Relaxed structures from a DFT study of these cases:
- bis(ethylbenzene)molybdenum adsorbed on a full inhibitor layer of trimethoxy(propyl)silane (bound by Si(nPr)(OMe)3 → SiC5H13O2* + CH2O* + ½ H2; 2.0 per nm²) on bare Mo(110)
- the reaction Mo(PhEt)2 → C16H19Mo* + H* (by C-H scission; Mo(PhEt)2 = bis(ethylbenzene)molybdenum) at a full inhibitor layer of trimethoxy(propyl)silane (bound by Si(nPr)(OMe)3 → SiC5H13O2* + CH2O* + ½ H2; 2.0 per nm²) on bare Mo(110)
- the reaction [C5H13O2Si]* + Mo(PhEt)2 → [C5H13O2Si]Mo(PhEt)* + PhEt (Mo(PhEt)2 = bis(ethylbenzene)molybdenum) at a full inhibitor layer of trimethoxy(propyl)silane (bound by Si(nPr)(OMe)3 → SiC5H13O2* + CH2O* + ½ H2; 2.0 per nm²) on bare Mo(110)
- bis(ethylbenzene)molybdenum adsorbed on a full inhibitor layer of trimethoxy(propyl)silane (bound by Si(nPr)(OMe)3 → SiC5H13O2* + CH2O* + ½ H2; 2.0 per nm²), less one molecule per cell, on bare Mo(110)
- the reaction Mo(PhEt)2 → C16H19Mo* + H* (by C-H scission; Mo(PhEt)2 = bis(ethylbenzene)molybdenum) at a full inhibitor layer of trimethoxy(propyl)silane (bound by Si(nPr)(OMe)3 → SiC5H13O2* + CH2O* + ½ H2; 2.0 per nm²), less one molecule per cell, on bare Mo(110)

They can include metastable forms and reference structures, such as a clean host or a free molecule. Learned potentials proposed many of the starting structures, and made any amorphous part.

A slab (C28H50Mo89O6Si2), relaxed in r2SCAN+rVV10 with the first 44 atoms held:
175
Lattice="12.9631 0 0 -6.1003 11.8623 0 0 0 27.5" pbc="T T F"
Mo 6.482 0 6
Mo 9.15 0.539 6
Mo 11.819 1.078 6
Mo 1.525 1.618 6
Mo 4.194 2.157 6
Mo 6.863 2.696 6
Mo 9.532 3.235 6
Mo -0.762 3.774 6
Mo 1.906 4.314 6
Mo 4.575 4.853 6
Mo 7.244 5.392 6
Mo -3.05 5.931 6
Mo -0.381 6.47 6
Mo 2.288 7.01 6
Mo 4.957 7.549 6
Mo 7.625 8.088 6
Mo -2.669 8.627 6
Mo 0 9.166 6
Mo 2.669 9.706 6
Mo 5.338 10.245 6
Mo -4.957 10.784 6
Mo -2.288 11.323 6
Mo 0 0 8.223
Mo 2.669 0.539 8.223
Mo 5.338 1.078 8.223
Mo 8.007 1.618 8.223
Mo 10.676 2.157 8.223
Mo 0.381 2.696 8.223
Mo 3.05 3.235 8.223
Mo 5.719 3.774 8.223
Mo 8.388 4.314 8.223
Mo -1.906 4.853 8.223
Mo 0.763 5.392 8.223
Mo 3.431 5.931 8.223
Mo 6.1 6.47 8.223
Mo 8.769 7.01 8.223
Mo -1.525 7.549 8.223
Mo 1.144 8.088 8.223
Mo 3.813 8.627 8.223
Mo 6.482 9.166 8.223
Mo -3.813 9.706 8.223
Mo -1.144 10.245 8.223
Mo 1.525 10.784 8.223
Mo 4.194 11.323 8.223
Mo 4.198 2.169 10.422
Mo 7.205 5.403 10.435
Mo 9.9 5.924 10.446
Mo -0.398 6.484 10.409
Mo 0.413 11.855 10.445
Mo 9.151 0.548 10.488
Mo 11.824 1.077 10.459
Mo 1.523 1.611 10.46
Mo 6.875 2.705 10.476
Mo 9.538 3.223 10.481
Mo -0.764 3.757 10.467
Mo 1.905 4.312 10.457
Mo 4.568 4.848 10.481
Mo 2.29 6.996 10.455
Mo 4.944 7.555 10.478
Mo 7.635 8.097 10.461
Mo -2.665 8.639 10.451
Mo 0.009 9.186 10.464
Mo 2.691 9.692 10.455
Mo 5.341 10.255 10.456
Mo -4.959 10.783 10.47
Mo -2.3 11.316 10.451
Mo 5.29 1.104 12.489
Mo -1.536 7.595 12.547
Mo 2.667 0.529 12.62
Mo 0.426 2.714 12.638
Mo 3.047 3.205 12.605
Mo 8.401 4.318 12.617
Mo -1.885 4.925 12.635
Mo 0.714 5.42 12.551
Mo 6.096 6.454 12.579
Mo 8.755 7.028 12.594
Mo 1.119 8.08 12.586
Mo 3.852 8.629 12.574
Mo 6.49 9.173 12.618
Mo -3.802 9.707 12.612
Mo 4.226 11.315 12.588
Mo -6.076 11.86 12.59
Mo 8 1.609 12.747
Mo 10.686 2.155 12.696
Mo 5.776 3.806 12.723
Mo 3.46 5.917 12.665
Mo -1.157 10.21 12.671
Mo 1.537 10.779 12.681
C 1.442 4.151 14.302
O 2.844 4.444 14.268
O 0.247 10.515 14.36
C 1.186 9.486 14.454
H 0.906 5.116 14.592
H 0.704 8.474 14.615
Si 5.899 1.759 14.803
Si 9.617 4.023 14.806
O 10.4 2.477 14.902
O -1.853 4.936 14.887
O 7.596 1.521 15.019
O 5.758 3.463 14.952
H 1.206 3.461 15.123
H 3.255 0.443 15.305
H -2.37 6.915 15.306
H 5.267 8.762 15.302
H 1.912 9.651 15.251
H -0.656 6.499 15.425
H 9.165 0.335 15.601
C -1.665 6.135 15.627
H 11.741 1.14 15.68
H 5.219 5.248 15.778
C 11.319 2.113 15.936
H 3.457 6.548 15.855
C 8.201 0.663 15.99
H -0.84 2.851 16.006
H 7.323 5.705 16.04
H 3.122 2.006 16.08
C 5.218 4.193 16.051
C 3.525 0.995 16.22
H 1.475 11.652 16.176
C 5.051 1.031 16.326
H 4.191 3.888 16.251
H 5.417 0.004 16.432
H 8.826 6.49 16.367
H 5.722 7.458 16.365
C 5.311 8.472 16.369
C 8.887 4.318 16.525
C 3.059 7.338 16.485
H 1.094 6.44 16.592
H 8.173 3.511 16.726
C 8.189 5.668 16.704
H -1.786 5.941 16.698
H 7.263 9.322 16.682
H 8.349 1.216 16.924
H 10.792 2.054 16.893
H 5.841 4.041 16.936
C 1.705 7.281 16.89
C 3.899 8.415 16.881
H 5.957 10.463 16.949
C 6.255 9.421 17.089
H 5.361 1.575 17.23
H 1.931 4.442 17.156
H 1.765 0.284 17.277
H 9.694 4.209 17.264
C 2.85 0.324 17.408
H -2.893 11.159 17.521
C 1.154 8.308 17.695
C 3.334 9.437 17.692
H 1.421 2.868 17.788
H 0.118 8.261 18.011
H 3.955 10.258 18.028
C 1.642 3.903 18.059
C 7.782 5.923 18.15
C 1.975 9.389 18.095
H 7.168 6.822 18.245
H 6.289 9.215 18.162
H 3.062 0.856 18.341
H 0.724 4.357 18.439
H 3.685 3.569 18.636
H 7.215 5.078 18.552
H 1.57 10.173 18.725
H 8.662 6.046 18.786
Mo 2.968 7.456 18.771
C 2.768 3.96 19.087
H 5.147 5.306 19.093
C 4.376 5.857 19.615
C 3.058 5.327 19.652
H 2.53 3.291 19.923
C 4.692 7.093 20.226
H 5.702 7.481 20.172
C 2.056 6.074 20.329
H 1.041 5.696 20.369
C 3.682 7.827 20.896
C 2.364 7.309 20.952
H 1.582 7.872 21.446
H 3.911 8.782 21.352

A slab (C28H50Mo89O6Si2), relaxed in r2SCAN+rVV10 with the first 44 atoms held:
175
Lattice="12.9631 0 0 -6.1003 11.8623 0 0 0 27.5" pbc="T T F"
Mo 6.482 0 6
Mo 9.15 0.539 6
Mo 11.819 1.078 6
Mo 1.525 1.618 6
Mo 4.194 2.157 6
Mo 6.863 2.696 6
Mo 9.532 3.235 6
Mo -0.762 3.774 6
Mo 1.906 4.314 6
Mo 4.575 4.853 6
Mo 7.244 5.392 6
Mo -3.05 5.931 6
Mo -0.381 6.47 6
Mo 2.288 7.01 6
Mo 4.957 7.549 6
Mo 7.625 8.088 6
Mo -2.669 8.627 6
Mo 0 9.166 6
Mo 2.669 9.706 6
Mo 5.338 10.245 6
Mo -4.957 10.784 6
Mo -2.288 11.323 6
Mo 0 0 8.223
Mo 2.669 0.539 8.223
Mo 5.338 1.078 8.223
Mo 8.007 1.618 8.223
Mo 10.676 2.157 8.223
Mo 0.381 2.696 8.223
Mo 3.05 3.235 8.223
Mo 5.719 3.774 8.223
Mo 8.388 4.314 8.223
Mo -1.906 4.853 8.223
Mo 0.763 5.392 8.223
Mo 3.431 5.931 8.223
Mo 6.1 6.47 8.223
Mo 8.769 7.01 8.223
Mo -1.525 7.549 8.223
Mo 1.144 8.088 8.223
Mo 3.813 8.627 8.223
Mo 6.482 9.166 8.223
Mo -3.813 9.706 8.223
Mo -1.144 10.245 8.223
Mo 1.525 10.784 8.223
Mo 4.194 11.323 8.223
Mo 4.201 2.169 10.429
Mo 7.202 5.396 10.428
Mo -0.401 6.49 10.413
Mo -2.656 8.642 10.447
Mo 2.685 9.685 10.444
Mo -2.297 11.319 10.448
Mo 9.153 0.535 10.498
Mo 11.825 1.086 10.459
Mo 1.519 1.613 10.453
Mo 6.876 2.693 10.479
Mo 9.537 3.22 10.482
Mo -0.766 3.765 10.47
Mo 1.904 4.312 10.456
Mo 4.568 4.845 10.472
Mo 9.891 5.927 10.46
Mo 2.29 6.99 10.452
Mo 4.955 7.561 10.475
Mo 7.64 8.092 10.458
Mo 0.01 9.187 10.467
Mo 5.34 10.259 10.453
Mo -4.964 10.775 10.468
Mo 0.407 11.855 10.459
Mo 5.278 1.104 12.538
Mo -1.536 7.597 12.546
Mo 0.053 0.015 12.61
Mo 2.67 0.547 12.608
Mo 0.443 2.733 12.65
Mo 3.042 3.209 12.611
Mo 8.415 4.3 12.617
Mo -1.875 4.931 12.643
Mo 0.708 5.424 12.565
Mo 6.085 6.435 12.567
Mo 8.745 6.992 12.566
Mo 1.121 8.083 12.597
Mo 3.831 8.607 12.558
Mo -3.796 9.751 12.631
Mo 4.183 11.299 12.562
Mo 10.687 2.16 12.665
Mo 5.781 3.801 12.705
Mo 3.463 5.918 12.66
Mo 6.491 9.183 12.697
Mo -1.154 10.218 12.681
Mo 1.531 10.765 12.693
Mo 7.999 1.608 12.752
C 1.488 4.183 14.325
O 2.884 4.487 14.252
O 0.237 10.523 14.372
C 1.144 9.464 14.474
H 0.947 5.159 14.589
H 0.633 8.467 14.637
C 7.77 9.429 14.643
C 6.631 10.394 14.613
H -4.173 9.929 14.661
H 6.933 11.489 14.656
Si 9.641 4.005 14.808
Si 5.89 1.798 14.857
O 10.47 2.485 14.88
O 5.775 3.523 14.914
O 7.608 1.551 14.994
O -1.868 4.951 14.951
H 1.291 3.541 15.191
H -2.313 6.978 15.164
H 1.869 9.62 15.275
C 5.434 10.047 15.384
H 4.58 10.726 15.351
H -0.507 2.635 15.455
H 5.173 5.378 15.501
C 7.67 8.28 15.535
H 8.526 7.619 15.623
C -1.762 6.171 15.673
H -0.708 6.453 15.711
H 11.655 1.09 15.8
C 11.524 2.174 15.789
H 3.382 7.939 15.774
H 9.327 0.875 15.857
C 5.243 4.376 15.928
H 1.879 11.578 15.889
C 8.255 0.765 15.992
C 5.3 8.788 16.03
C 6.426 7.922 16.101
H 4.245 4.052 16.22
H 7.802 3.7 16.316
C 8.738 4.247 16.452
H 8.442 5.307 16.454
C 5.246 1.349 16.579
H 4.231 1.762 16.648
C 3.963 8.395 16.594
H -1.677 11.218 16.559
H -2.151 6.052 16.688
H 6.358 7.008 16.679
H 0.041 11.236 16.728
H 11.282 2.531 16.792
H 5.91 4.387 16.794
H 3.43 9.31 16.875
Mo 7.075 9.944 16.904
H 7.972 1.119 16.988
H 2.472 0.153 17.143
C -0.86 11.756 17.053
H 5.848 1.954 17.277
H 0.198 1.099 17.503
H 4.365 6.451 17.491
C -4.357 11.45 17.712
C 9.341 3.877 17.81
C 3.99 7.435 17.775
C 0.434 0.114 17.886
H 10.685 0.393 17.928
H 9.515 2.798 17.853
H 10.321 4.346 17.949
H -3.046 9.761 18.024
H 2.983 7.294 18.172
C -4.028 10.177 18.208
H 4.625 7.82 18.576
C 6.322 11.247 18.634
C -0.969 11.661 18.57
H 4.227 0.285 18.942
H 7.458 3.763 18.88
H 8.226 5.348 18.95
C 7.945 9.407 18.887
H -0.981 10.624 18.916
C 4.953 11.825 18.864
H 5.987 0.292 19.041
C 8.423 4.273 18.963
C 6.667 9.979 19.145
H 4.265 11.017 19.13
H 8.181 8.418 19.259
H 11.702 1.868 19.685
H 5.928 9.414 19.7
H 8.854 4.02 19.934
C 11.049 1.035 19.954
H 10.043 1.431 20.106
H 11.402 0.629 20.904

A slab (C12H30Mo88O6Si2), relaxed in r2SCAN+rVV10 with the first 44 atoms held:
138
Lattice="12.9631 0 0 -6.1003 11.8623 0 0 0 27.5" pbc="T T F"
Mo 6.482 0 6
Mo 9.15 0.539 6
Mo 11.819 1.078 6
Mo 1.525 1.618 6
Mo 4.194 2.157 6
Mo 6.863 2.696 6
Mo 9.532 3.235 6
Mo -0.762 3.774 6
Mo 1.906 4.314 6
Mo 4.575 4.853 6
Mo 7.244 5.392 6
Mo -3.05 5.931 6
Mo -0.381 6.47 6
Mo 2.288 7.01 6
Mo 4.957 7.549 6
Mo 7.625 8.088 6
Mo -2.669 8.627 6
Mo 0 9.166 6
Mo 2.669 9.706 6
Mo 5.338 10.245 6
Mo -4.957 10.784 6
Mo -2.288 11.323 6
Mo 0 0 8.223
Mo 2.669 0.539 8.223
Mo 5.338 1.078 8.223
Mo 8.007 1.618 8.223
Mo 10.676 2.157 8.223
Mo 0.381 2.696 8.223
Mo 3.05 3.235 8.223
Mo 5.719 3.774 8.223
Mo 8.388 4.314 8.223
Mo -1.906 4.853 8.223
Mo 0.763 5.392 8.223
Mo 3.431 5.931 8.223
Mo 6.1 6.47 8.223
Mo 8.769 7.01 8.223
Mo -1.525 7.549 8.223
Mo 1.144 8.088 8.223
Mo 3.813 8.627 8.223
Mo 6.482 9.166 8.223
Mo -3.813 9.706 8.223
Mo -1.144 10.245 8.223
Mo 1.525 10.784 8.223
Mo 4.194 11.323 8.223
Mo 4.2 2.167 10.425
Mo 7.209 5.402 10.431
Mo 9.901 5.923 10.449
Mo -0.4 6.484 10.413
Mo -2.296 11.317 10.45
Mo 9.151 0.546 10.484
Mo 11.824 1.078 10.457
Mo 1.526 1.612 10.457
Mo 6.875 2.702 10.476
Mo 9.537 3.223 10.482
Mo -0.764 3.759 10.468
Mo 1.904 4.312 10.458
Mo 4.565 4.849 10.477
Mo 2.289 6.995 10.458
Mo 4.946 7.555 10.476
Mo 7.636 8.095 10.46
Mo -2.664 8.64 10.45
Mo 0.012 9.186 10.466
Mo 2.69 9.693 10.452
Mo 5.341 10.253 10.455
Mo -4.96 10.783 10.467
Mo 0.411 11.857 10.452
Mo 5.269 1.12 12.516
Mo -1.534 7.594 12.547
Mo 2.66 0.532 12.61
Mo 0.43 2.72 12.642
Mo 3.042 3.204 12.616
Mo 8.422 4.312 12.623
Mo 0.706 5.422 12.559
Mo 6.103 6.463 12.574
Mo 8.757 7.024 12.592
Mo 1.122 8.084 12.593
Mo 3.854 8.628 12.573
Mo 6.488 9.168 12.616
Mo -3.801 9.708 12.607
Mo 4.225 11.305 12.585
Mo -6.072 11.859 12.581
Mo 7.998 1.609 12.741
Mo 10.693 2.146 12.681
Mo 5.776 3.811 12.696
Mo -1.889 4.923 12.65
Mo 3.46 5.918 12.661
Mo -1.157 10.216 12.671
Mo 1.541 10.778 12.686
C 1.44 4.164 14.317
O 2.841 4.458 14.258
O 0.251 10.527 14.355
C 1.178 9.486 14.472
H 0.905 5.134 14.598
H 0.684 8.483 14.638
Si 5.862 1.877 14.819
Si 9.649 3.932 14.825
O 10.487 2.415 14.892
O 5.845 3.593 14.889
O -1.883 4.925 14.937
O 7.553 1.537 14.986
H 1.22 3.493 15.156
H 1.904 9.661 15.27
H 12.222 1.422 15.365
H -0.989 6.719 15.354
H -2.765 6.775 15.363
H 9.059 0.301 15.617
C -1.891 6.169 15.638
H -2.191 11.572 15.633
H 6.017 5.435 15.761
C 11.478 2.047 15.863
C 5.462 4.509 15.921
H 4.392 4.702 15.858
C 8.126 0.712 16.003
H -1.005 2.939 16.269
H 1.348 11.758 16.257
C 4.995 1.393 16.423
H 7.864 3.625 16.44
H 4.147 2.093 16.468
C 8.8 4.187 16.492
H 8.493 5.242 16.491
C -1.645 11.831 16.549
H -0.819 11.117 16.601
H 11.006 1.478 16.666
H -1.888 5.991 16.716
H 8.327 1.316 16.892
H 5.718 4.093 16.897
H 5.633 1.64 17.284
H 2.679 0.466 17.686
C 9.515 3.86 17.807
H 10.503 4.329 17.844
H -2.939 10.637 17.822
C -2.56 11.659 17.754
H 9.699 2.785 17.873
H 4.064 0.026 18.687
H 7.721 3.811 19.023
C 8.699 4.301 19.017
H 8.524 5.379 18.996
H 9.202 4.058 19.956

A slab (C28H50Mo89O6Si2), relaxed in r2SCAN+rVV10 with the first 44 atoms held:
175
Lattice="12.9631 0 0 -6.1003 11.8623 0 0 0 27.5" pbc="T T F"
Mo 6.482 0 6
Mo 9.15 0.539 6
Mo 11.819 1.078 6
Mo 1.525 1.618 6
Mo 4.194 2.157 6
Mo 6.863 2.696 6
Mo 9.532 3.235 6
Mo -0.762 3.774 6
Mo 1.906 4.314 6
Mo 4.575 4.853 6
Mo 7.244 5.392 6
Mo -3.05 5.931 6
Mo -0.381 6.47 6
Mo 2.288 7.01 6
Mo 4.957 7.549 6
Mo 7.625 8.088 6
Mo -2.669 8.627 6
Mo 0 9.166 6
Mo 2.669 9.706 6
Mo 5.338 10.245 6
Mo -4.957 10.784 6
Mo -2.288 11.323 6
Mo 0 0 8.223
Mo 2.669 0.539 8.223
Mo 5.338 1.078 8.223
Mo 8.007 1.618 8.223
Mo 10.676 2.157 8.223
Mo 0.381 2.696 8.223
Mo 3.05 3.235 8.223
Mo 5.719 3.774 8.223
Mo 8.388 4.314 8.223
Mo -1.906 4.853 8.223
Mo 0.763 5.392 8.223
Mo 3.431 5.931 8.223
Mo 6.1 6.47 8.223
Mo 8.769 7.01 8.223
Mo -1.525 7.549 8.223
Mo 1.144 8.088 8.223
Mo 3.813 8.627 8.223
Mo 6.482 9.166 8.223
Mo -3.813 9.706 8.223
Mo -1.144 10.245 8.223
Mo 1.525 10.784 8.223
Mo 4.194 11.323 8.223
Mo 4.207 2.168 10.413
Mo 1.909 4.313 10.446
Mo 7.222 5.402 10.441
Mo 9.91 5.9 10.429
Mo -0.403 6.476 10.412
Mo 2.28 6.99 10.44
Mo -2.664 8.614 10.437
Mo 2.681 9.689 10.443
Mo 5.326 10.281 10.414
Mo 6.511 -0.001 10.456
Mo 9.145 0.558 10.489
Mo 11.831 1.09 10.451
Mo 1.528 1.609 10.461
Mo 6.877 2.716 10.496
Mo 9.537 3.228 10.493
Mo -0.753 3.757 10.472
Mo 4.586 4.859 10.49
Mo 4.944 7.565 10.47
Mo 7.625 8.087 10.472
Mo 0.003 9.186 10.462
Mo -4.967 10.775 10.489
Mo -2.296 11.315 10.457
Mo 5.317 1.1 12.527
Mo -1.522 7.571 12.541
Mo 3.802 8.643 12.543
Mo 4.178 11.336 12.546
Mo 2.721 0.602 12.592
Mo 0.465 2.718 12.641
Mo 3.079 3.233 12.607
Mo -1.885 4.931 12.642
Mo 0.717 5.408 12.567
Mo 3.416 5.927 12.613
Mo 1.096 8.086 12.573
Mo 6.39 9.22 12.641
Mo 10.716 2.135 12.658
Mo 5.774 3.794 12.705
Mo 8.452 4.291 12.681
Mo 6.079 6.526 12.745
Mo 8.741 7.019 12.655
Mo -3.745 9.674 12.71
Mo -1.156 10.2 12.659
Mo 1.529 10.781 12.693
Mo -6.071 11.819 12.663
Mo 8.006 1.619 12.766
H 1.095 1.115 13.734
C 1.485 4.177 14.329
O 2.881 4.493 14.256
H -3.639 10.685 14.324
H 5.496 5.773 14.372
C 1.155 9.44 14.448
O 0.25 10.501 14.378
C 7.059 10.376 14.526
H 0.935 5.142 14.606
Mo 7.563 8.11 14.601
H 0.634 8.442 14.593
Si 5.977 1.685 14.868
O 10.633 2.425 14.865
Si 9.718 3.901 14.88
O -1.824 4.917 14.932
C -4.512 10.046 14.856
O 7.712 1.542 15.012
H 3.696 7.445 14.983
O 5.711 3.358 15.09
C 5.742 6.713 15.071
H 1.282 3.516 15.179
H 1.889 9.568 15.248
H -0.5 1.57 15.252
H -0.858 6.656 15.409
H 5.152 10.925 15.403
H 2.901 1.86 15.542
H -2.63 6.752 15.519
H 7.609 5.808 15.645
C 4.557 7.294 15.639
C 6.178 10.63 15.627
H -2.182 11.419 15.599
H 9.443 0.703 15.694
C -1.758 6.109 15.707
C 11.694 2.13 15.784
C 8.383 0.685 15.938
H 1.91 11.526 15.861
H 4.596 4.828 16.021
C 6.82 6.472 15.99
H -0.844 3.054 16.181
H 1.829 7.081 16.172
C -4.201 9.702 16.216
C 5.066 3.882 16.261
H 1.871 0.685 16.363
C 2.828 1.21 16.421
C 3.985 0.222 16.465
C 5.391 0.821 16.458
H -3.203 9.354 16.461
H 11.305 1.519 16.599
H 4.29 3.204 16.604
H 8 3.679 16.615
H -0.017 11.849 16.589
C 9.03 4.053 16.651
H 8.937 5.13 16.827
H -1.698 5.858 16.771
H 8.225 1.053 16.956
C 4.44 7.596 16.974
C 6.562 10.495 16.951
H 5.805 4.027 17.053
H 2.989 9.159 17.053
C 1.946 7.278 17.24
C 7.838 9.943 17.219
H 5.546 1.487 17.318
H 2.804 1.844 17.314
H -2.23 11.448 17.35
C 6.68 6.763 17.364
C 3.156 8.175 17.507
H 1.024 7.743 17.599
H 2.065 6.313 17.74
H 4.684 11.184 17.675
H 9.817 2.374 17.779
C 5.519 7.31 17.85
C 9.745 3.46 17.87
H 10.776 3.824 17.927
H 7.496 6.52 18.038
C 5.652 10.877 18.085
H -4.865 9.693 18.244
H -0.425 1.027 18.374
H 3.257 8.35 18.582
H 5.456 10.001 18.714
H 5.408 7.509 18.91
C 12.325 0.132 18.962
H 7.985 3.446 19.137
C 9.019 3.801 19.167
H 8.989 4.882 19.325
H -5.801 11.683 19.427
H 11.629 0.403 19.758
H 9.506 3.35 20.035
